Relaxed structures: P-421c Pd4S(001) on Fm-3m TaC(100)

2 cells of Pd4S(001) on 5 of TaC(100), with [110] along [01-3]; the film is strained by −3.0% and −3.0% in the plane and +4.7% along its normal. The learned potential PET-MAD placed the film on the substrate, for up to three pairs of terminations. DFT then relaxed up to 6 Å on each side of the interface, with the rest of the substrate held and the rest of the film rigid, and the same atoms of each slab alone.

The interface (30 C, 40 Pd, 10 S and 30 Ta atoms), relaxed in r2SCAN+rVV10:
110
Lattice="3.1504 6.3008 0 -6.3008 3.1504 0 0 0 40.32" pbc="T T F"
C -6.297 3.153 6.695
C -3.147 3.153 6.695
C 0.004 3.153 6.695
C -3.147 6.303 6.695
C 0.004 6.303 6.695
Ta -1.571 1.579 6.917
Ta -4.721 4.73 6.917
Ta -1.571 4.73 6.917
Ta 1.579 4.73 6.917
Ta -1.571 7.88 6.917
C -1.575 1.576 8.975
C -4.725 4.726 8.975
C -1.575 4.726 8.975
C 1.576 4.726 8.975
C -1.574 7.876 8.975
Ta 0 0 9.054
Ta -3.15 3.15 9.054
Ta 0 3.15 9.054
Ta -3.15 6.301 9.054
Ta 0 6.301 9.054
C 0 0 11.226
Ta -1.575 1.575 11.226
C -3.15 3.15 11.226
C 0 3.15 11.226
Ta -4.726 4.726 11.226
Ta -1.575 4.726 11.226
Ta 1.575 4.726 11.226
C -3.15 6.301 11.226
C 0 6.301 11.226
Ta -1.575 7.876 11.226
C -1.575 1.573 13.438
C -4.726 4.727 13.438
C -1.574 4.727 13.431
C 1.575 4.726 13.438
C -1.575 7.874 13.436
Ta -0.004 3.145 13.462
Ta -6.295 3.151 13.463
Ta -3.152 3.155 13.466
Ta -3.152 6.3 13.456
Ta 0.002 6.301 13.46
Ta -1.569 1.577 15.646
Ta -4.729 4.719 15.643
Ta -1.58 4.72 15.645
Ta 1.576 4.728 15.649
Ta -1.569 7.876 15.645
C -6.299 3.149 15.722
C -3.152 3.147 15.716
C 0.004 3.149 15.723
C -3.151 6.301 15.707
C 0 6.3 15.713
C -1.574 4.721 17.801
C 1.577 4.726 17.841
C -1.57 7.88 17.843
C -1.569 1.575 17.865
Ta -3.155 3.138 17.857
Ta 0.001 3.138 17.87
Ta -6.29 3.159 17.877
C -4.729 4.721 17.892
Ta -3.16 6.303 17.85
Ta 0.002 6.301 17.851
Pd -1.567 4.813 19.826
Pd -1.629 1.47 19.9
Pd 1.539 4.737 19.891
Pd -4.544 4.827 19.946
Pd -1.688 7.775 19.866
Pd -3.251 2.98 21.527
Pd -6.197 3.141 21.511
Pd -0.01 3.066 21.48
Pd -0.149 6.421 21.761
Pd -3.113 6.432 21.898
S -1.739 4.598 22.077
S 1.591 4.911 22.301
Pd -1.528 1.654 23.147
Pd -4.687 4.509 23.182
Pd -1.055 8.098 23.891
Pd 0.646 3.643 24.123
Pd -2.141 4.152 24.267
Pd 2.615 5.71 24.293
S -0.008 1.594 24.996
S -1.598 6.277 25.116
Pd -2.101 1.955 25.975
Pd -4.343 3.995 25.98
Pd 0.383 5.57 25.98
Pd -3.676 6.681 25.975
Pd 0.213 2.885 27.097
Pd -1.937 4.64 27.1
Pd 2.789 6.215 27.1
Pd -1.363 7.611 27.097
S -3.224 2.973 28.005
S 1.502 4.548 28.005
Pd -1.554 1.679 28.896
Pd -4.892 4.269 28.893
Pd -0.166 5.844 28.893
Pd -3.129 6.405 28.896
Pd 0.495 3.451 29.992
Pd -2.22 4.07 29.997
Pd 2.506 5.645 29.997
Pd -1.08 8.177 29.992
S -0.08 1.4 30.862
S -1.655 6.126 30.862
Pd -2.098 1.933 31.875
Pd -4.363 4.001 31.876
Pd 0.363 5.576 31.876
Pd -3.673 6.658 31.875
Pd 0.169 2.868 32.856
Pd -1.905 4.643 32.859
Pd 2.821 6.218 32.859
Pd -1.407 7.594 32.856
S -3.231 2.966 33.653
S 1.495 4.541 33.653

The strained slab of P-421c Pd4S(001) alone (40 Pd and 10 S atoms), relaxed in r2SCAN+rVV10:
50
Lattice="3.1504 6.3008 0 -6.3008 3.1504 0 0 0 26.88" pbc="T T F"
Pd -2.092 1.912 6.687
Pd -4.375 3.97 6.687
Pd 0.35 5.546 6.686
Pd -3.666 6.637 6.686
Pd 0.201 2.779 7.746
Pd -1.374 7.505 7.747
Pd -1.942 4.678 7.753
Pd 2.783 6.253 7.752
S -3.235 2.941 8.374
S 1.491 4.516 8.372
Pd -1.609 1.698 9.527
Pd -4.854 4.194 9.526
Pd -0.127 5.769 9.526
Pd -3.185 6.423 9.526
Pd 0.486 3.377 10.649
Pd -1.089 8.102 10.648
Pd -2.225 4.089 10.654
Pd 2.501 5.664 10.654
S -0.079 1.37 11.532
S -1.654 6.095 11.532
Pd -2.111 1.921 12.447
Pd -3.686 6.646 12.447
Pd -4.353 3.96 12.453
Pd 0.373 5.535 12.453
Pd 0.203 2.85 13.569
Pd -1.946 4.605 13.572
Pd 2.779 6.181 13.572
Pd -1.372 7.576 13.569
S -3.233 2.938 14.477
S 1.492 4.513 14.477
Pd -1.564 1.644 15.368
Pd -4.902 4.234 15.365
Pd -0.176 5.809 15.365
Pd -3.139 6.37 15.368
Pd 0.485 3.416 16.464
Pd -2.23 4.035 16.469
Pd 2.496 5.61 16.469
Pd -1.09 8.142 16.464
S -0.089 1.365 17.334
S -1.665 6.091 17.334
Pd -2.107 1.898 18.348
Pd -4.372 3.966 18.348
Pd 0.353 5.541 18.348
Pd -3.682 6.623 18.348
Pd 0.159 2.833 19.328
Pd -1.914 4.608 19.331
Pd 2.811 6.183 19.331
Pd -1.416 7.559 19.328
S -3.241 2.931 20.125
S 1.485 4.506 20.125

The interface (30 C, 40 Pd, 10 S and 30 Ta atoms), relaxed in r2SCAN+rVV10:
110
Lattice="3.1504 6.3008 0 -6.3008 3.1504 0 0 0 40.32" pbc="T T F"
C -6.297 3.153 6.859
C -3.147 3.153 6.859
C 0.004 3.153 6.859
C -3.147 6.303 6.859
C 0.004 6.303 6.859
Ta -1.571 1.579 7.081
Ta -4.721 4.73 7.081
Ta -1.571 4.73 7.081
Ta 1.579 4.73 7.081
Ta -1.571 7.88 7.081
C -1.575 1.576 9.139
C -4.725 4.726 9.139
C -1.575 4.726 9.139
C 1.576 4.726 9.139
C -1.574 7.876 9.139
Ta 0 0 9.218
Ta -3.15 3.15 9.218
Ta 0 3.15 9.218
Ta -3.15 6.301 9.218
Ta 0 6.301 9.218
C 0 0 11.39
Ta -1.575 1.575 11.39
C -3.15 3.15 11.39
C 0 3.15 11.39
Ta -4.726 4.726 11.39
Ta -1.575 4.726 11.39
Ta 1.575 4.726 11.39
C -3.15 6.301 11.39
C 0 6.301 11.39
Ta -1.575 7.876 11.39
C -1.576 1.575 13.603
Ta -6.3 3.15 13.63
Ta -3.16 3.147 13.624
Ta -0.005 3.147 13.62
C -4.724 4.724 13.602
C -1.575 4.726 13.585
C 1.573 4.726 13.602
Ta -3.147 6.304 13.619
Ta 0.009 6.304 13.624
C -1.575 7.875 13.603
Ta -1.572 1.576 15.817
Ta -4.739 4.723 15.808
Ta -1.575 4.726 15.793
Ta 1.589 4.726 15.808
Ta -1.578 7.875 15.818
C 0 0 15.873
C -3.152 3.146 15.859
C -0.001 3.151 15.855
C -3.149 6.3 15.855
C 0.001 6.304 15.859
Ta 0 0 18.02
Ta -3.178 3.156 17.985
Ta -0.035 3.199 17.974
C -4.706 4.72 18.048
C -1.575 4.725 18.007
C 1.556 4.731 18.047
Ta -3.115 6.251 17.973
Ta 0.027 6.295 17.985
C -1.578 1.563 18.126
C -1.572 7.887 18.125
Pd 2.065 4.47 20.047
Pd -5.213 4.976 20.049
Pd -1.758 2.598 20.166
Pd -1.387 6.86 20.166
S -3.15 9.449 21.061
S -1.584 4.729 21.17
Pd -4.193 2.665 21.878
Pd 1.042 6.793 21.871
Pd 0.413 4.08 22.061
Pd -3.574 5.384 22.072
Pd 0.266 1.455 23.013
Pd -3.432 8.014 23.026
Pd -1.889 3.213 23.105
Pd -1.269 6.262 23.093
S -3.161 1.589 24.037
S 1.564 3.158 24
Pd -4.83 2.89 24.889
Pd -0.104 4.453 24.916
Pd -3.055 5.027 24.911
Pd 1.667 6.591 24.878
Pd 0.546 2.042 26.015
Pd -2.146 2.706 26.014
Pd -1.029 6.768 26.015
Pd -3.721 7.432 26.014
S -0.008 0.009 26.92
S -1.583 4.734 26.92
Pd -4.28 2.605 27.829
Pd 0.446 4.18 27.829
Pd -3.613 5.291 27.823
Pd 1.112 6.867 27.823
Pd -1.839 3.234 28.851
Pd -3.414 7.96 28.851
Pd 0.274 1.378 29.198
Pd -1.302 6.104 29.198
S -3.096 1.568 29.735
S -4.671 6.294 29.735
Pd -3.393 4.689 30.626
Pd 1.332 6.265 30.626
Pd -0.147 3.934 30.82
Pd -1.723 8.659 30.82
Pd -2.239 2.569 31.874
Pd -3.814 7.294 31.874
Pd 0.113 1.209 32.125
Pd -1.462 5.935 32.125
Pd -3.892 4.789 33.305
Pd 0.833 6.364 33.305
Pd 0.427 3.607 33.474
S -1.746 4.138 33.49
Pd -1.148 8.333 33.474
S -3.321 8.864 33.49

The strained slab of P-421c Pd4S(001) alone (40 Pd and 10 S atoms), relaxed in r2SCAN+rVV10:
50
Lattice="3.1504 6.3008 0 -6.3008 3.1504 0 0 0 26.88" pbc="T T F"
S -5.741 3.008 6.801
S -1.016 4.583 6.801
Pd -5.192 5.172 6.854
Pd -0.466 6.747 6.854
Pd -1.698 2.453 7.077
Pd -3.273 7.179 7.077
Pd -2.804 4.855 8.188
Pd 1.922 6.43 8.188
Pd -4.193 2.506 8.428
Pd 0.532 4.081 8.428
Pd 0.693 1.414 9.537
Pd -0.882 6.14 9.537
Pd -1.576 2.996 9.762
Pd -3.151 7.722 9.762
S -3.171 1.637 10.536
S 1.554 3.213 10.536
Pd -3 5.02 11.206
Pd 1.726 6.595 11.206
Pd -4.788 2.894 11.513
Pd -0.062 4.469 11.513
Pd 0.547 2.035 12.532
Pd -2.145 2.699 12.53
Pd -1.028 6.761 12.532
Pd -3.72 7.425 12.53
S -1.582 4.727 13.436
S 3.143 6.302 13.436
Pd -4.279 2.598 14.345
Pd 0.446 4.173 14.345
Pd -3.612 5.284 14.339
Pd 1.113 6.86 14.339
Pd -1.838 3.227 15.367
Pd -3.413 7.953 15.367
Pd 0.274 1.371 15.714
Pd -1.301 6.097 15.714
S -3.095 1.561 16.251
S -4.671 6.287 16.251
Pd -3.392 4.683 17.143
Pd 1.333 6.258 17.143
Pd -0.147 3.927 17.336
Pd -1.722 8.652 17.336
Pd -2.238 2.562 18.39
Pd -3.813 7.287 18.39
Pd 0.114 1.202 18.641
Pd -1.461 5.928 18.641
Pd -3.892 4.782 19.821
Pd 0.834 6.357 19.821
Pd 0.428 3.6 19.99
S -1.745 4.131 20.006
Pd -1.147 8.326 19.99
S -3.32 8.857 20.006

The interface (30 C, 40 Pd, 10 S and 30 Ta atoms), relaxed in r2SCAN+rVV10:
110
Lattice="3.1504 6.3008 0 -6.3008 3.1504 0 0 0 40.32" pbc="T T F"
C -6.297 3.153 6.757
C -3.147 3.153 6.757
C 0.004 3.153 6.757
C -3.147 6.303 6.757
C 0.004 6.303 6.757
Ta -1.571 1.579 6.979
Ta -4.721 4.73 6.979
Ta -1.571 4.73 6.979
Ta 1.579 4.73 6.979
Ta -1.571 7.88 6.979
C -1.575 1.576 9.037
C -4.725 4.726 9.037
C -1.575 4.726 9.037
C 1.576 4.726 9.037
C -1.574 7.876 9.037
Ta 0 0 9.116
Ta -3.15 3.15 9.116
Ta 0 3.15 9.116
Ta -3.15 6.301 9.116
Ta 0 6.301 9.116
C 0 0 11.288
Ta -1.575 1.575 11.288
C -3.15 3.15 11.288
C 0 3.15 11.288
Ta -4.726 4.726 11.288
Ta -1.575 4.726 11.288
Ta 1.575 4.726 11.288
C -3.15 6.301 11.288
C 0 6.301 11.288
Ta -1.575 7.876 11.288
Ta -0.002 0 13.534
C -1.577 1.576 13.507
Ta -3.16 3.148 13.528
Ta -0.002 3.148 13.538
C -4.726 4.728 13.491
C -1.577 4.723 13.492
C 1.575 4.724 13.508
Ta -3.144 6.302 13.523
Ta 0.001 6.3 13.531
C -1.576 7.875 13.494
Ta -1.59 1.564 15.729
Ta -4.722 4.723 15.717
Ta -1.58 4.728 15.718
Ta 1.581 4.73 15.738
Ta -1.579 7.875 15.72
C -0.004 3.149 15.769
C -3.15 3.15 15.783
C -3.153 6.299 15.783
C -0.007 6.301 15.758
C -3.149 9.449 15.754
Ta -0.014 3.143 17.893
Ta -6.27 3.153 17.942
C -4.724 4.74 17.921
C -1.582 4.712 17.929
C -1.592 1.575 17.973
Ta -3.168 3.17 17.959
C 1.59 4.731 17.951
Ta -3.138 6.284 17.966
Ta -0.02 6.302 17.957
C -1.575 7.879 17.96
Pd -1.429 1.771 20.05
Pd 1.352 4.445 19.988
S -5.743 3.541 20.413
S -0.52 5.978 20.435
Pd -2.807 6.011 20.729
Pd -3.491 3.418 20.751
Pd -0.985 4.073 21.703
Pd 1.039 2.206 21.778
Pd -3.179 8.397 22.008
Pd -0.508 7.326 22.234
S -2.154 2.591 22.916
S -4.255 6.82 23.167
Pd -0.821 0.946 23.748
Pd -4.17 3.433 23.689
Pd -2.378 5.644 23.721
Pd 0.457 5.136 23.874
Pd 1.194 2.59 24.997
Pd -1.501 3.308 25.018
Pd -3.143 8.068 24.97
Pd -0.454 7.41 25.062
S -5.702 3.771 25.896
S -0.976 5.346 25.896
Pd -1.432 1.177 26.799
Pd -3.673 3.217 26.805
Pd 1.052 4.792 26.805
Pd -3.007 5.903 26.799
Pd 0.882 2.107 27.922
Pd -1.267 3.862 27.924
Pd -0.693 6.832 27.922
Pd -2.842 8.588 27.924
S -2.545 2.187 28.842
S -4.12 6.913 28.842
Pd -0.875 0.911 29.709
Pd -4.21 3.478 29.698
Pd 0.515 5.053 29.698
Pd -2.451 5.637 29.709
Pd 1.163 2.626 30.809
Pd -1.523 3.338 30.81
Pd -0.412 7.351 30.809
Pd -3.098 8.064 30.81
S -5.699 3.768 31.906
S -0.973 5.343 31.906
Pd -1.487 1.215 32.627
Pd -3.604 3.179 32.625
Pd 1.122 4.754 32.625
Pd -3.062 5.941 32.627
Pd 0.89 2.131 33.613
Pd -1.256 3.842 33.621
Pd -0.685 6.857 33.613
Pd -2.831 8.568 33.621

The strained slab of P-421c Pd4S(001) alone (40 Pd and 10 S atoms), relaxed in r2SCAN+rVV10:
50
Lattice="3.1504 6.3008 0 -6.3008 3.1504 0 0 0 26.88" pbc="T T F"
S -5.76 3.752 6.759
S -1.034 5.327 6.759
Pd -1.548 1.162 7.539
Pd -3.672 3.189 7.539
Pd 1.053 4.764 7.539
Pd -3.123 5.887 7.539
Pd 0.799 2.072 8.562
Pd -1.294 3.853 8.559
Pd -0.776 6.798 8.562
Pd -2.869 8.578 8.559
S -2.609 2.175 9.458
S -4.184 6.901 9.458
Pd -0.953 0.876 10.401
Pd -4.268 3.47 10.402
Pd 0.457 5.045 10.402
Pd -2.528 5.602 10.401
Pd 1.093 2.638 11.502
Pd -1.589 3.283 11.501
Pd -0.482 7.363 11.502
Pd -3.164 8.009 11.501
S -5.758 3.746 12.403
S -1.032 5.321 12.403
Pd -1.488 1.153 13.306
Pd -3.729 3.192 13.312
Pd 0.996 4.768 13.312
Pd -3.063 5.879 13.306
Pd 0.826 2.083 14.429
Pd -1.323 3.838 14.431
Pd -0.749 6.808 14.429
Pd -2.898 8.563 14.431
S -2.601 2.163 15.348
S -4.176 6.889 15.348
Pd -0.931 0.887 16.216
Pd -4.266 3.454 16.205
Pd 0.459 5.029 16.205
Pd -2.507 5.612 16.216
Pd 1.107 2.601 17.316
Pd -1.579 3.314 17.317
Pd -0.468 7.327 17.316
Pd -3.154 8.04 17.317
S -5.755 3.743 18.413
S -1.029 5.318 18.413
Pd -1.543 1.191 19.134
Pd -3.66 3.155 19.132
Pd 1.066 4.73 19.132
Pd -3.118 5.916 19.134
Pd 0.834 2.107 20.12
Pd -1.312 3.818 20.128
Pd -0.741 6.833 20.12
Pd -2.887 8.543 20.128
